Relaxed crystal structures

Zr4PSe5 (C2/m), relaxed in r2SCAN+rVV10:
{"group": "C2/m", "cell": {"a": 16.491, "b": 3.748, "c": 7.585, "beta": 102.5}, "sites": [["Zr", "4i", 0.1594, 0, 0.0803], ["Zr", "4i", 0.4989, 0, 0.7655], ["P", "2a", 0, 0, 0], ["Se", "2c", 0, 0, 0.5], ["Se", "4i", 0.3304, 0, 0.1785], ["Se", "4i", 0.333, 0, 0.6656]]}

Sc4P3Se (Cmmm), relaxed in r2SCAN+rVV10:
{"group": "Cmmm", "cell": {"a": 7.562, "b": 10.662, "c": 3.768}, "sites": [["Sc", "4g", 0.2624, 0, 0], ["Sc", "4j", 0, 0.2553, 0.5], ["P", "2c", 0.5, 0, 0.5], ["P", "4e", 0.25, 0.25, 0], ["Se", "2d", 0, 0, 0.5]]}

Sc5PSe4 (I4/m), relaxed in r2SCAN+rVV10:
{"group": "I4/m", "cell": {"a": 8.593, "c": 5.404}, "sites": [["Sc", "2a", 0, 0, 0], ["Sc", "8h", 0.2223, 0.4068, 0], ["P", "2b", 0, 0, 0.5], ["Se", "8h", 0.0952, 0.6969, 0]]}

La5PSe4 (R-3m), relaxed in r2SCAN+rVV10:
{"group": "R-3m", "cell": {"a": 4.285, "c": 52.892}, "sites": [["P", "3a", 0, 0, 0], ["La", "6c", 0, 0, 0.1002], ["Se", "6c", 0, 0, 0.2001], ["La", "6c", 0, 0, 0.3023], ["Se", "6c", 0, 0, 0.3997], ["La", "3b", 0, 0, 0.5]]}

Zr4PSe5 (C2/m), relaxed in r2SCAN+rVV10:
{"group": "C2/m", "cell": {"a": 6.579, "b": 11.34, "c": 6.585, "beta": 110.02}, "sites": [["Zr", "8j", 0.2307, 0.1568, 0.2358], ["P", "2a", 0, 0, 0], ["Se", "2d", 0, 0.5, 0.5], ["Se", "4g", 0, 0.3411, 0], ["Se", "4h", 0, 0.1666, 0.5]]}
